Relaxed structures from a DFT study of Si on As's site at the As core of the Frank partial of vacancy type in GaAs (F-43m)

They can include metastable forms and reference structures, such as a clean host or a free molecule. Learned potentials proposed many of the starting structures, and made any amorphous part.

The defect in the dipole's cell (As307Ga308Si, charge +1), relaxed in r2SCAN:
616
Lattice="21.3215 -21.2769 -1.8854 20.0624 21.2769 1.9412 0 0 16.0337" pbc="T T T"
Ga 26.296 -11.05 0.032
As 26.297 -8.592 0.033
Ga 28.547 -7.63 0.011
As 33.068 -7.452 0.025
Ga 7.864 -6.645 0.042
Ga 35.271 -6.259 0.047
As 28.518 -5.22 0.023
Ga 24.012 -4.548 0.039
As 7.906 -4.175 0.029
Ga 30.558 -3.889 0.033
As 35.277 -3.734 0.046
Ga 10.264 -3.614 -0.042
Ga 3.342 -2.96 0.028
As 24.101 -2.112 0.039
Ga 29.547 -1.705 0.033
Ga 26.368 -1.233 0.02
As 3.483 -0.475 0.039
As 37.706 -0.353 0.048
As 19.104 -18.34 0.092
Ga 21.49 -17.577 0.096
As 21.587 -15.115 0.074
Ga 23.946 -14.34 0.064
Ga 16.947 -14.094 0.076
As 23.975 -11.877 0.051
As 17.002 -11.625 0.072
Ga 19.348 -10.943 0.065
Ga 12.434 -10.394 0.077
As 19.378 -8.49 0.064
As 12.444 -7.934 0.09
Ga 21.703 -7.753 0.051
Ga 14.798 -7.331 0.086
As 21.707 -5.306 0.053
As 14.813 -4.874 0.112
Ga 17.174 -4.301 0.076
Ga 37.634 -2.849 0.053
As 17.215 -1.877 0.111
Ga 19.543 -1.158 0.078
As 12.642 1.893 0.3
Ga 9.492 7.581 1.802
As 7.367 6.18 1.935
As 14.115 7.643 1.908
As 9.534 10.036 1.871
As 16.312 11.034 1.944
Ga 11.685 11.34 1.907
Ga 27.483 -14.305 2.047
As 27.487 -11.802 2.044
Ga 29.706 -10.649 2.031
As 29.77 -8.181 2.035
Ga 25.155 -7.773 2.039
Ga 31.895 -6.791 2.039
As 25.153 -5.322 2.04
Ga 27.414 -4.396 2.025
As 31.89 -4.28 2.038
As 4.494 -3.838 2.031
Ga 6.88 -3.178 2.03
Ga 34.053 -2.937 2.045
As 27.729 -1.964 2.028
Ga 22.992 -1.248 2.047
As 7.154 -0.666 2.013
As 34.065 -0.307 2.039
Ga 4.792 0.312 2.018
Ga 31.876 0.991 2.028
As 22.993 1.179 2.045
Ga 25.303 1.952 2.03
As 4.925 2.813 2.002
As 32.159 3.475 2.02
Ga 7.304 3.607 1.996
Ga 34.543 4.033 2.022
As 25.31 4.359 2.023
Ga 27.655 4.928 2.02
Ga 20.854 5.311 2.03
As 34.655 6.521 2.012
As 27.733 7.362 2.004
As 20.861 7.749 1.99
Ga 30.111 7.866 2.007
Ga 23.175 8.483 1.995
Ga 16.344 8.595 1.956
As 30.13 10.325 1.999
As 23.195 10.926 1.98
Ga 25.534 11.604 1.987
Ga 18.617 11.872 1.961
As 25.562 14.052 1.977
As 18.635 14.326 1.952
Ga 20.974 15.105 1.964
As 21.036 17.565 1.957
As 22.678 -18.407 2.108
Ga 17.936 -17.487 2.094
As 25.132 -15.15 2.073
As 18.063 -15.007 2.08
Ga 20.425 -14.275 2.078
As 20.481 -11.81 2.067
As 13.549 -11.329 2.069
Ga 22.818 -11.046 2.056
Ga 15.897 -10.703 2.072
As 22.843 -8.587 2.052
As 15.919 -8.245 2.074
As 8.967 -7.554 2.054
Ga 18.268 -7.609 2.067
Ga 11.316 -6.941 2.062
As 18.286 -5.169 2.072
As 11.313 -4.443 2.066
Ga 20.605 -4.448 2.058
Ga 13.677 -3.897 2.091
As 20.679 -2.01 2.063
As 13.579 -1.418 2.101
Ga 16.027 -1.023 2.096
Ga 38.945 0.457 2.051
As 16.149 1.368 2.111
Ga 18.455 2.119 2.075
As 18.563 4.544 2.051
Ga 13.926 5.242 2.112
Si 11.569 4.817 2.483
As 10.877 6.854 3.657
Ga 12.893 8.284 3.869
As 12.895 10.715 3.913
Ga 15.13 11.778 3.944
As 15.147 14.254 3.939
As 17.497 17.601 3.946
As 19.962 20.878 3.948
Ga 26.282 -11.051 4.045
As 26.287 -8.59 4.045
As 12.445 -7.926 4.041
Ga 28.521 -7.596 4.027
As 33.077 -7.476 4.039
As 28.503 -5.196 4.036
Ga 24.014 -4.548 4.045
Ga 30.555 -3.887 4.039
As 35.277 -3.738 4.047
Ga 3.343 -2.962 4.028
As 24.104 -2.114 4.049
Ga 29.546 -1.703 4.016
Ga 26.371 -1.234 4.04
As 3.489 -0.478 4.001
Ga 1.151 0.398 3.997
As 30.537 0.495 4.036
Ga 35.356 0.515 4.035
As 26.403 1.147 4.042
Ga 21.857 2.023 4.04
As 8.428 2.577 4.029
As 35.617 3.048 4.031
Ga 10.799 3.202 3.96
Ga 3.746 3.653 4.009
As 28.742 4.117 4.041
As 21.926 4.457 4.043
Ga 31.129 4.479 4.036
Ga 24.235 5.194 4.044
Ga 17.473 5.388 4.047
As 31.216 6.938 4.016
Ga 33.579 7.484 4.018
As 24.283 7.625 4.001
As 17.464 7.81 3.98
Ga 26.623 8.279 3.987
Ga 19.759 8.603 3.994
As 26.651 10.715 3.986
As 19.759 11.047 3.972
Ga 29.025 11.258 3.999
Ga 22.084 11.802 3.981
As 22.12 14.257 3.971
Ga 24.471 14.966 3.982
Ga 17.464 15.132 3.953
Ga 19.864 18.401 3.956
As 19.105 -18.342 4.102
Ga 21.491 -17.581 4.11
As 21.584 -15.118 4.085
Ga 23.941 -14.344 4.075
Ga 16.944 -14.1 4.08
As 23.965 -11.88 4.062
As 17 -11.632 4.071
Ga 19.346 -10.945 4.069
Ga 12.44 -10.385 4.057
As 19.378 -8.493 4.066
Ga 21.703 -7.754 4.056
Ga 14.799 -7.325 4.063
Ga 7.854 -6.645 4.059
Ga 35.273 -6.266 4.054
As 21.71 -5.308 4.057
As 14.812 -4.866 4.064
Ga 17.176 -4.302 4.074
As 7.886 -4.172 4.063
Ga 37.633 -2.85 4.061
As 17.217 -1.879 4.061
Ga 19.544 -1.154 4.051
As 37.705 -0.353 4.052
As 19.547 1.276 4.079
Ga 15.041 2.212 4.109
As 15.204 4.582 4.065
Ga 10.251 -3.652 4.174
Ga 8.194 0.079 4.15
Ga 12.646 -0.669 4.342
As 12.674 1.772 4.579
As 10.304 -1.239 4.832
Ga 28.618 1.826 4.795
Ga 9.667 7.279 5.827
As 9.623 9.838 5.848
As 7.402 6.142 5.913
As 14.018 7.601 5.923
Ga 11.688 11.301 5.921
Ga 27.508 -14.328 6.042
As 27.499 -11.819 6.034
Ga 29.732 -10.686 5.951
As 29.777 -8.207 6.004
Ga 25.15 -7.768 6.047
Ga 31.892 -6.794 6.034
As 25.152 -5.317 6.049
Ga 27.41 -4.385 6.04
As 31.889 -4.278 6.043
As 4.448 -3.865 6.042
As 27.747 -1.956 6.039
Ga 22.973 -1.259 6.049
As 34.125 -0.339 6.047
Ga 4.641 0.333 6.037
Ga 31.935 0.87 6.037
As 22.943 1.168 6.041
Ga 25.226 1.911 6.032
As 4.96 2.814 6.018
As 32.156 3.411 6.028
Ga 7.385 3.611 6.037
Ga 34.527 4.023 6.032
As 25.351 4.34 6.028
Ga 27.681 5.061 6.024
Ga 20.821 5.301 6.048
As 34.651 6.513 6.024
As 27.718 7.459 6.011
As 20.867 7.74 5.998
Ga 30.113 7.885 6.013
Ga 16.281 8.548 5.972
Ga 23.18 8.482 6.003
As 30.137 10.34 6.005
As 23.193 10.923 5.988
As 16.294 11.001 5.956
Ga 25.536 11.582 5.995
Ga 18.602 11.854 5.972
As 25.559 14.035 5.989
As 18.628 14.313 5.961
Ga 20.968 15.098 5.971
As 21.035 17.56 5.961
As 22.689 -18.407 6.118
Ga 17.931 -17.486 6.1
As 25.144 -15.152 6.075
As 18.059 -15.006 6.087
Ga 20.419 -14.273 6.084
As 20.476 -11.81 6.074
As 13.538 -11.311 6.074
Ga 22.811 -11.043 6.063
Ga 15.894 -10.712 6.069
As 22.839 -8.585 6.06
As 15.914 -8.26 6.058
As 8.968 -7.581 6.061
Ga 18.263 -7.621 6.068
Ga 11.351 -7.101 6.076
As 18.284 -5.183 6.067
As 11.403 -4.673 6.079
Ga 20.601 -4.456 6.059
Ga 13.746 -4.05 6.12
Ga 6.811 -3.199 6.065
Ga 34.067 -2.954 6.052
As 20.655 -2.02 6.057
Ga 16.205 -1.027 6.105
As 6.883 -0.675 6.084
Ga 38.952 0.454 6.059
Ga 18.435 2.117 6.097
As 11.927 3.76 6.125
As 18.517 4.544 6.076
Ga 13.987 5.181 6.057
As 13.866 -1.616 6.206
As 16.107 1.378 6.151
Ga 28.618 1.827 7.267
As 10.324 -1.22 7.354
As 10.897 6.625 7.807
Ga 12.815 8.202 7.924
As 12.887 10.663 7.927
As 15.143 14.244 7.948
Ga 26.289 -11.049 8.035
As 26.29 -8.59 8.045
Ga 28.536 -7.62 8.014
As 33.072 -7.471 8.042
As 28.509 -5.212 8.034
Ga 30.553 -3.889 8.046
Ga 10.261 -3.657 7.984
Ga 3.339 -2.965 8.048
As 24.105 -2.113 8.048
Ga 29.545 -1.703 8.048
Ga 26.37 -1.229 8.033
Ga 8.261 0.133 7.983
Ga 1.145 0.398 8.037
As 30.534 0.496 8.035
As 26.405 1.151 8.026
As 35.615 3.045 8.037
Ga 3.767 3.651 8.012
As 28.742 4.121 8.01
As 21.934 4.45 8.041
Ga 31.129 4.48 8.016
Ga 24.239 5.191 8.016
As 31.215 6.939 8.016
Ga 33.574 7.498 8.021
As 24.278 7.62 8.012
As 17.449 7.786 7.981
Ga 26.617 8.27 8.032
Ga 19.749 8.584 7.992
As 26.641 10.702 8.011
As 19.749 11.03 7.979
Ga 29.012 11.24 8.009
Ga 15.116 11.76 7.954
Ga 22.074 11.787 7.989
As 22.104 14.24 7.979
Ga 24.451 14.945 7.987
Ga 17.461 15.129 7.961
As 17.499 17.6 7.954
Ga 19.87 18.402 7.964
As 19.985 20.88 7.956
As 19.1 -18.339 8.107
Ga 21.485 -17.576 8.109
As 21.583 -15.114 8.087
Ga 23.941 -14.337 8.073
Ga 16.945 -14.094 8.089
As 23.968 -11.875 8.063
As 16.998 -11.627 8.079
Ga 19.345 -10.945 8.077
Ga 12.43 -10.409 8.093
As 19.376 -8.494 8.073
As 12.445 -7.954 8.104
Ga 21.7 -7.754 8.064
Ga 14.817 -7.409 8.08
Ga 7.857 -6.658 8.061
Ga 35.271 -6.267 8.064
As 21.708 -5.308 8.063
As 14.855 -4.981 8.088
Ga 24.011 -4.547 8.052
Ga 17.198 -4.336 8.084
As 7.897 -4.19 8.052
As 35.277 -3.74 8.064
Ga 37.633 -2.852 8.07
As 17.261 -1.916 8.105
Ga 19.577 -1.176 8.087
Ga 12.631 -0.681 8.126
As 3.477 -0.479 8.062
As 37.704 -0.355 8.064
Ga 35.355 0.513 8.059
As 19.599 1.255 8.061
Ga 21.893 2.017 8.059
As 8.58 2.683 8.064
As 15.081 4.543 8.133
Ga 17.385 5.359 8.076
Ga 15.001 2.15 8.222
Ga 10.938 3.617 8.425
As 12.64 1.667 8.973
Ga 9.568 7.454 9.691
As 7.397 6.153 9.934
As 14.095 7.671 9.935
As 9.568 9.944 9.856
Ga 11.687 11.313 9.916
Ga 27.479 -14.303 10.03
As 27.481 -11.803 10.04
Ga 29.701 -10.656 9.982
As 29.769 -8.186 10.022
Ga 31.892 -6.793 10.043
Ga 27.409 -4.393 10.039
As 31.888 -4.281 10.05
As 4.487 -3.85 10.05
As 27.725 -1.961 10.044
Ga 4.787 0.307 10.041
Ga 31.873 0.992 10.045
Ga 25.32 1.949 10.047
As 4.983 2.806 10.029
As 32.157 3.475 10.036
Ga 7.398 3.591 10.042
Ga 34.541 4.032 10.038
As 25.313 4.356 10.037
Ga 27.657 4.924 10.035
Ga 20.835 5.306 10.039
As 34.652 6.52 10.027
As 27.732 7.357 10.02
As 20.852 7.742 10.008
Ga 30.109 7.86 10.023
Ga 23.168 8.477 10.012
Ga 16.346 8.587 9.984
As 30.126 10.317 10.015
As 23.188 10.919 9.997
As 16.31 11.026 9.965
Ga 25.528 11.595 10.004
Ga 18.615 11.866 9.979
As 25.555 14.042 9.994
As 18.633 14.32 9.97
Ga 20.972 15.1 9.981
As 21.033 17.56 9.975
As 22.676 -18.407 10.114
Ga 17.932 -17.483 10.109
As 25.129 -15.15 10.073
As 18.06 -15.002 10.097
Ga 20.422 -14.271 10.092
As 20.476 -11.807 10.084
As 13.548 -11.337 10.087
Ga 22.814 -11.043 10.07
Ga 15.902 -10.724 10.091
As 22.837 -8.584 10.069
As 15.927 -8.276 10.093
Ga 25.15 -7.772 10.052
As 8.956 -7.576 10.072
Ga 18.273 -7.628 10.083
Ga 11.306 -6.982 10.08
As 25.148 -5.32 10.056
As 18.301 -5.191 10.086
As 11.316 -4.496 10.085
Ga 20.616 -4.46 10.075
Ga 13.724 -4.143 10.08
Ga 6.872 -3.199 10.06
Ga 34.052 -2.937 10.059
As 20.703 -2.024 10.076
As 13.711 -1.738 10.081
Ga 23.01 -1.254 10.063
Ga 16.096 -1.09 10.089
As 7.132 -0.692 10.058
As 34.063 -0.307 10.055
Ga 38.941 0.457 10.067
As 23.016 1.173 10.057
As 16.271 1.306 10.088
Ga 18.546 2.102 10.07
As 18.538 4.529 10.055
Ga 13.996 5.291 10.183
As 11.6 4.72 10.721
As 12.782 1.477 11.45
As 10.83 6.888 11.695
Ga 12.901 8.266 11.926
As 12.89 10.701 11.938
Ga 28.524 -7.602 12.025
As 28.503 -5.201 12.044
Ga 3.339 -2.967 12.045
Ga 29.543 -1.703 12.029
As 3.482 -0.482 12.018
Ga 1.147 0.398 12.011
Ga 15.108 2.124 12.028
As 35.615 3.049 12.047
Ga 3.745 3.652 12.005
As 21.929 4.452 12.046
As 31.214 6.934 12.033
Ga 33.577 7.479 12.036
As 24.281 7.62 12.015
As 17.45 7.784 12.006
Ga 26.62 8.271 12.003
Ga 19.748 8.589 12.015
As 26.644 10.705 12.002
As 19.751 11.034 11.991
Ga 29.018 11.241 12.016
Ga 15.129 11.768 11.966
Ga 22.077 11.792 11.999
As 15.145 14.245 11.957
As 22.113 14.247 11.988
Ga 24.464 14.956 12
Ga 17.462 15.127 11.971
As 17.495 17.596 11.963
Ga 19.861 18.397 11.973
As 19.957 20.875 11.965
As 19.102 -18.339 12.114
Ga 21.486 -17.579 12.117
As 21.584 -15.116 12.097
Ga 23.942 -14.341 12.084
Ga 16.945 -14.099 12.104
As 23.965 -11.877 12.074
As 16.999 -11.63 12.102
Ga 26.283 -11.049 12.05
Ga 19.347 -10.945 12.092
Ga 12.437 -10.396 12.076
As 26.287 -8.589 12.055
As 19.377 -8.493 12.093
As 12.448 -7.94 12.062
Ga 21.703 -7.755 12.08
As 33.071 -7.467 12.05
Ga 14.815 -7.381 12.099
Ga 7.854 -6.652 12.077
Ga 35.272 -6.263 12.069
As 21.709 -5.309 12.084
As 14.843 -4.945 12.104
Ga 24.014 -4.55 12.068
Ga 17.194 -4.333 12.088
As 7.889 -4.18 12.085
Ga 30.553 -3.887 12.05
As 35.276 -3.737 12.062
Ga 37.632 -2.85 12.077
As 24.104 -2.116 12.076
As 17.26 -1.913 12.073
Ga 19.575 -1.17 12.066
Ga 26.371 -1.237 12.064
Ga 12.69 -0.849 12.119
As 37.703 -0.353 12.069
As 30.534 0.495 12.054
Ga 35.354 0.516 12.051
As 26.4 1.144 12.068
As 19.595 1.26 12.086
Ga 21.891 2.019 12.054
As 8.555 2.584 12.095
As 28.74 4.112 12.059
As 15.194 4.509 12.117
Ga 31.127 4.476 12.054
Ga 24.235 5.191 12.055
Ga 17.462 5.358 12.07
Ga 10.255 -3.664 12.186
Ga 8.221 0.086 12.163
Ga 11.031 2.978 12.342
As 10.331 -1.238 12.806
Ga 28.615 1.823 12.819
Ga 9.527 7.369 13.803
As 9.587 9.899 13.831
As 7.341 6.145 13.917
Ga 11.685 11.316 13.935
As 27.489 -11.808 14.049
Ga 29.712 -10.665 13.971
As 29.773 -8.19 14.014
Ga 31.89 -6.782 14.049
Ga 4.646 0.335 14.043
As 4.934 2.817 14.012
As 32.155 3.411 14.046
Ga 7.348 3.6 14.05
As 25.348 4.338 14.043
Ga 27.678 5.057 14.04
As 34.652 6.512 14.043
As 13.995 7.515 13.965
As 27.716 7.454 14.028
As 20.874 7.74 14.013
Ga 30.111 7.879 14.031
Ga 16.258 8.516 13.999
Ga 23.185 8.483 14.018
As 30.134 10.332 14.023
As 23.193 10.922 14.005
As 16.282 10.978 13.976
Ga 25.537 11.58 14.012
Ga 18.593 11.842 13.99
As 25.558 14.032 14.006
As 18.622 14.304 13.978
Ga 20.964 15.092 13.988
As 21.031 17.555 13.978
As 22.675 -18.406 14.126
Ga 17.935 -17.486 14.119
As 25.133 -15.149 14.09
As 18.063 -15.005 14.108
Ga 20.425 -14.274 14.103
Ga 27.49 -14.312 14.068
As 20.481 -11.809 14.095
As 13.538 -11.309 14.096
Ga 22.818 -11.045 14.083
Ga 15.894 -10.706 14.106
As 22.844 -8.586 14.081
As 15.912 -8.251 14.116
Ga 25.156 -7.772 14.066
As 8.971 -7.58 14.078
Ga 18.262 -7.616 14.098
Ga 11.352 -7.095 14.091
As 25.155 -5.321 14.07
As 18.279 -5.177 14.106
As 11.404 -4.666 14.097
Ga 20.598 -4.454 14.088
Ga 27.417 -4.396 14.059
As 31.886 -4.269 14.057
Ga 13.746 -4.04 14.107
As 4.457 -3.855 14.057
Ga 6.82 -3.179 14.081
Ga 34.067 -2.95 14.067
As 20.65 -2.017 14.095
As 27.749 -1.965 14.061
As 13.875 -1.606 14.099
Ga 22.969 -1.259 14.076
Ga 16.219 -1.042 14.089
As 6.903 -0.648 14.101
As 34.125 -0.336 14.064
Ga 38.95 0.456 14.074
Ga 31.933 0.87 14.055
As 22.936 1.169 14.076
As 16.144 1.361 14.097
Ga 25.221 1.909 14.061
Ga 18.458 2.116 14.074
Ga 34.527 4.023 14.051
As 18.544 4.541 14.083
Ga 20.84 5.301 14.054
Ga 14.016 5.074 14.161
As 12.032 3.532 14.539
As 10.35 -1.191 15.327
Ga 28.616 1.827 15.291
As 10.697 6.922 15.834
Ga 12.667 -0.501 15.919
As 12.877 10.675 15.944
Ga 8.305 0.215 15.971
Ga 1.147 0.399 16.049
Ga 3.742 3.654 16.013
As 28.74 4.122 16.029
Ga 31.128 4.48 16.034
Ga 24.241 5.19 16.032
As 31.216 6.94 16.035
Ga 33.575 7.499 16.041
As 24.28 7.62 16.029
As 17.473 7.805 15.996
Ga 12.84 8.222 15.961
Ga 26.619 8.271 16.049
Ga 19.766 8.599 16.006
As 26.643 10.703 16.028
As 19.758 11.041 15.995
Ga 29.014 11.241 16.026
Ga 15.113 11.764 15.97
Ga 22.082 11.796 16.005
As 15.14 14.247 15.964
As 22.11 14.249 15.996
Ga 24.458 14.953 16.003
Ga 17.46 15.129 15.978
As 17.498 17.6 15.97
Ga 19.869 18.402 15.98
As 19.983 20.88 15.972
As 30.534 0.495 16.054
Ga 35.357 0.514 16.077
As 26.402 1.149 16.05
As 19.546 1.273 16.095
Ga 21.856 2.02 16.086
Ga 15.043 2.155 16.136
As 8.551 2.822 16.065
As 35.618 3.046 16.055
As 21.936 4.453 16.058
Ga 17.458 5.387 16.093
As 15.203 4.546 16.182
Ga 10.624 4.458 16.318
